Relaxed point defects in CsCuZnAl4Ge4S12 (I-4)

Each is one defect in a periodic cell, named by the atoms that it adds and removes. Nearby atoms may have rearranged, and its site needn't be the most stable one. Unless it was free, the lattice is the bulk crystal's, which may come from another functional.

One Ge vacancy (Al12Cs3Cu3Ge11S36Zn3), relaxed in r2SCAN+rVV10:
68
Lattice="-10.1648 0 0 0 10.1648 0 15.2472 -15.2472 -14.984" pbc="T T T"
Al 12.719 -10.11 -14.957
Cs 15.22 -5.065 -14.958
Al 7.947 -10.313 -14.911
S 8.557 -13.715 -14.015
S 13.923 -8.636 -13.812
S 11.508 -6.163 -13.779
S 11.372 -11.383 -13.614
S 9.047 -8.829 -13.557
S 7.606 -11.94 -13.326
Ge 7.264 -7.283 -12.8
Ge 2.862 -2.859 -12.757
Zn 9.997 -4.897 -12.48
Cu 4.763 -9.864 -12.231
Ge 12.281 -7.895 -12.224
S 3.774 -6.318 -11.391
S 6.156 -4.006 -11.381
S 6.504 -8.901 -11.237
S 8.834 -6.42 -11.216
S 1.212 -3.607 -11.161
S 3.649 -1.295 -11.202
Cs 9.872 -0.263 -10.183
Al 5.08 -2.604 -10.061
Al 5.075 -7.645 -10.023
Al 2.443 -5.095 -9.962
Al 7.528 -5.031 -9.995
S 3.646 -8.919 -8.841
S 1.18 -6.531 -8.825
S 8.874 -3.693 -8.805
S 6.461 -1.3 -8.828
S 6.286 -6.354 -8.565
S 3.786 -3.859 -8.587
Ge 2.137 -2.26 -7.739
Ge -2.194 2.23 -7.741
Cu -0.032 -5.098 -7.489
Zn 5.056 -0.026 -7.502
Ge 2.791 -7.286 -7.285
Ge 7.313 -2.912 -7.253
S -1.213 -1.259 -6.386
S 1.193 1.194 -6.406
S 1.407 -3.866 -6.178
S 3.782 -1.436 -6.168
S -3.817 1.379 -6.168
S -1.454 3.823 -6.169
Cs 5.071 -5.091 -5.054
Al 0.02 -2.604 -4.994
Al -2.559 -0.044 -4.978
Al 2.535 -0.009 -4.969
Al -0.023 2.559 -5.032
S -3.829 -1.454 -3.817
S 3.835 1.407 -3.844
S 1.42 3.819 -3.846
S -1.377 6.325 -3.738
S -1.195 1.197 -3.589
S 1.212 -1.258 -3.546
Ge -2.829 2.822 -2.74
Ge -7.266 7.317 -2.655
Cu -5.075 -0.007 -2.539
Zn 0.063 5.056 -2.427
Ge 2.305 2.231 -2.282
Ge -2.233 -2.16 -2.244
S -6.132 3.903 -1.587
S -3.862 6.378 -1.385
S -6.528 -1.178 -1.176
S -3.616 1.202 -1.221
S -1.238 3.668 -1.098
S -8.777 6.302 -0.989
Al -4.989 2.56 -0.147
Al -5.076 7.771 -0.017
